Relaxed surfaces of Ca4ScSn3 (I4/mcm)

Miller indices refer to the conventional cell with roughly a = 12.2 Å, c = 6.2 Å. A slab's termination, or an adsorbate's site, needn't be the most stable one. Unless it was free, the lattice is the bulk crystal's, which may come from another functional.

A (211) slab (24 Ca, 6 Sc and 18 Sn atoms), relaxed in r2SCAN:
48
Lattice="9.1877 0 0 -3.2045 12.3555 0 0 0 27.0178" pbc="T T F"
Ca 6.241 4.558 7.754
Ca 0.177 10.103 7.818
Sn -0.835 6.959 7.962
Ca 5.211 8.177 8.217
Sc 5.705 0.614 8.481
Sn 2.884 1.194 8.688
Ca 1.093 4.261 8.874
Sn 3.055 10.359 9.269
Ca 6.013 11.939 9.379
Sn 3.979 5.699 9.726
Sn 7.494 2.523 9.848
Sn -1.635 9.032 10.152
Sc 4.558 2.864 10.393
Ca 1.381 7.697 10.382
Ca 7.115 5.924 10.885
Ca 0.28 11.502 11.224
Ca 4.602 8.827 11.708
Ca 1.037 2.162 11.902
Ca 6.715 0.166 12.126
Sc 3.525 5.068 12.512
Sn -2.698 11.338 12.51
Sn 0.604 5.591 12.883
Sn 4.075 2.264 13.225
Ca -1.05 8.641 13.351
Ca 7.033 3.715 13.667
Sn 1.908 10.092 13.793
Sn 5.379 6.764 14.135
Sn 8.682 1.018 14.508
Sc 2.458 7.287 14.506
Ca -0.732 12.19 14.892
Ca 4.947 10.194 15.116
Ca 1.381 3.528 15.31
Ca 5.703 0.853 15.794
Ca -1.132 6.432 16.133
Ca 4.602 4.658 16.635
Sc 1.425 9.492 16.625
Sn 7.618 3.323 16.866
Sn -1.511 9.832 17.169
Sn 2.004 6.657 17.292
Ca -0.03 0.417 17.639
Sn 2.928 1.996 17.748
Ca 4.89 8.094 18.144
Sn 3.099 11.162 18.33
Sc 0.279 11.741 18.536
Ca 0.772 4.179 18.801
Sn 6.818 5.396 19.056
Ca 5.806 2.253 19.2
Ca -0.258 7.798 19.264

A (211) slab (24 Ca, 6 Sc and 18 Sn atoms), relaxed in r2SCAN with the first 18 atoms held:
48
Lattice="9.1877 0 0 -3.2045 12.3555 0 0 0 27.7267" pbc="T T F"
Ca 2.43 7.444 11.627
Ca 6.758 4.632 11.982
Ca -0.025 10.221 12.279
Ca 5.689 8.289 12.454
Sc 5.662 0.913 12.834
Sn -0.534 7.091 12.834
Sn 2.756 1.351 13.262
Sn 2.992 10.452 13.609
Ca 6.008 11.786 13.809
Ca 1.043 4.501 13.918
Sn 4.06 5.836 14.118
Sn 7.5 2.581 14.465
Sc 4.594 3.019 14.893
Sn -1.602 9.197 14.893
Ca 1.362 7.998 15.273
Ca 7.076 6.066 15.447
Ca 0.294 11.655 15.745
Ca 4.621 8.844 16.099
Ca 4.547 3.323 7.835
Ca 2.264 6.176 8.267
Sn 1.631 2.925 8.465
Ca 7.878 3.93 8.533
Sc 4.695 8.898 8.817
Sn 1.845 9.398 9.135
Sn 5.352 6.124 9.234
Ca 3.184 0.137 9.53
Ca -1.01 7.816 9.72
Sn 6.078 1.708 10.075
Sn -2.766 10.687 10.355
Sn 0.614 4.954 10.669
Sc 3.547 11.143 10.714
Ca 0.072 1.731 11.086
Ca 3.494 3.7 11.183
Ca 6.762 0.232 16.544
Ca 0.996 2.201 16.64
Sc 3.504 5.145 17.012
Sn -2.75 11.334 17.058
Sn 0.63 5.601 17.371
Sn 4.178 2.224 17.652
Ca -1.126 8.471 18.006
Ca 7.072 3.795 18.197
Sn 1.699 10.163 18.492
Sn 5.206 6.889 18.592
Sc 2.357 7.39 18.91
Ca 2.378 0.002 19.194
Sn 8.625 1.007 19.262
Ca 4.787 10.111 19.46
Ca 5.708 0.609 19.892

A (321) slab (32 Ca, 8 Sc and 24 Sn atoms), relaxed in r2SCAN:
64
Lattice="9.1877 0 0 3.8468 17.0712 0 0 0 25.4501" pbc="T T F"
Ca 1.355 2.539 7.213
Sn 7.647 7.858 7.465
Sc 9.665 16.508 7.615
Sn 3.671 4.684 7.83
Ca 9.424 10.466 7.768
Ca 7.197 13.704 7.751
Sn 6.857 16.998 7.792
Ca 10.433 6.715 8.418
Ca 6.909 4.954 8.535
Ca 3.593 11.763 8.493
Sn 7.544 1.648 8.608
Sn 6.488 10.474 8.599
Sn 10.272 13.876 8.6
Ca 3.931 15.784 8.734
Ca 4.699 7.808 8.809
Sc 4.58 2.139 8.952
Sn 11.163 9.588 10.338
Sn 5.473 13.356 10.371
Sc 3.424 4.667 10.711
Ca 8.053 8.269 10.664
Ca 0.994 1.803 10.758
Ca 7.379 15.903 10.785
Ca 8.401 12.074 10.909
Sn 9.686 5.288 11.148
Ca 10.658 16.963 11.353
Ca 4.975 10.328 11.601
Ca 11.668 13.262 11.588
Ca 6.994 3.619 11.911
Sn 5.327 6.7 11.857
Sn 4.418 15.763 11.891
Sn 4.049 2.103 11.96
Sc 2.434 7.215 12.181
Sc 10.601 9.856 13.269
Ca 6.04 13.452 13.539
Sn 8.986 14.969 13.49
Sn 8.617 1.308 13.56
Sn 7.707 10.371 13.593
Ca 8.059 6.744 13.85
Ca 1.367 3.809 13.862
Ca 2.377 0.109 14.098
Sn 3.348 11.784 14.302
Ca 4.633 4.997 14.541
Ca 5.656 1.169 14.665
Sc 9.611 12.404 14.739
Ca 12.041 15.268 14.692
Ca 4.981 8.802 14.786
Sn 7.562 3.715 15.079
Sn 1.872 7.483 15.112
Sc 8.455 14.932 16.498
Ca 8.336 9.263 16.641
Ca 9.104 1.288 16.716
Sn 5.491 15.423 16.843
Sn 2.763 3.195 16.85
Sn 6.546 6.597 16.851
Ca 6.126 12.117 16.915
Ca 9.442 5.308 16.957
Ca 2.602 10.356 17.033
Sn 9.364 12.388 17.621
Sn 6.178 0.073 17.658
Ca 5.838 3.367 17.699
Ca 3.61 6.605 17.682
Sc 3.369 0.563 17.835
Sn 5.388 9.213 17.985
Ca 11.68 14.532 18.237

A (100) slab (16 Ca, 4 Sc and 12 Sn atoms), relaxed in r2SCAN:
32
Lattice="6.2655 0 0 0 12.2147 0 0 0 26.3523" pbc="T T F"
Ca 0 1.404 7.545
Ca 3.133 10.81 7.545
Sn 0 4.332 8.552
Sn 3.133 7.883 8.552
Ca 3.133 2.969 9.082
Ca 0 9.246 9.082
Sn 1.566 0 9.908
Sn 4.699 0 9.908
Sc 1.566 6.107 10.223
Sc 4.699 6.107 10.223
Ca 0 2.597 11.21
Ca 3.133 9.618 11.21
Sn 3.133 4.317 12.02
Sn 0 7.898 12.02
Ca 3.133 1.032 12.668
Ca 0 11.183 12.668
Ca 0 5.075 13.684
Ca 3.133 7.139 13.684
Sn 0 1.79 14.332
Sn 3.133 10.424 14.332
Ca 3.133 3.511 15.142
Ca 0 8.704 15.142
Sc 1.566 0 16.129
Sc 4.699 0 16.129
Sn 1.566 6.107 16.445
Sn 4.699 6.107 16.445
Ca 0 3.138 17.27
Ca 3.133 9.077 17.27
Sn 3.133 1.776 17.8
Sn 0 10.439 17.8
Ca 3.133 4.703 18.808
Ca 0 7.512 18.808

A (101) slab (16 Ca, 4 Sc and 12 Sn atoms), relaxed in r2SCAN with the first 13 atoms held:
32
Lattice="9.1877 0 0 1.0682 9.1254 0 0 0 25.8315" pbc="T T F"
Sc 4.594 4.087 10.877
Sn 9.722 8.65 10.877
Ca 6.758 7.409 11.078
Sn 4.06 1.224 11.456
Ca 1.043 5.606 11.794
Ca 7.076 1.618 12.747
Sn 4.06 6.001 13.085
Ca 2.43 8.941 13.463
Sc 3.526 3.137 13.664
Sn 8.654 7.7 13.664
Ca 7.076 4.9 13.866
Sn 0.619 2.94 14.244
Ca 5.689 8.559 14.582
Ca 3.303 1.607 7.948
Sn 6.149 8.062 7.877
Sn 0.414 0.326 8.126
Sc 5.561 5.377 8.174
Ca 9.173 6.609 8.269
Sn 2.751 4.724 8.77
Ca 6.762 1.356 9.047
Ca 3.491 7.728 9.887
Sn 7.465 4.315 10.309
Ca 1.018 2.383 10.511
Ca 1.349 5.951 15.448
Sn 5.339 2.393 16.025
Ca 8.223 0.294 16.234
Sc 2.351 1.931 16.393
Ca 4.689 5.539 16.488
Sn 7.591 6.751 16.641
Sn 3.097 8.306 16.802
Ca 8.08 3.753 17.175
Ca 5.883 8.991 18.042
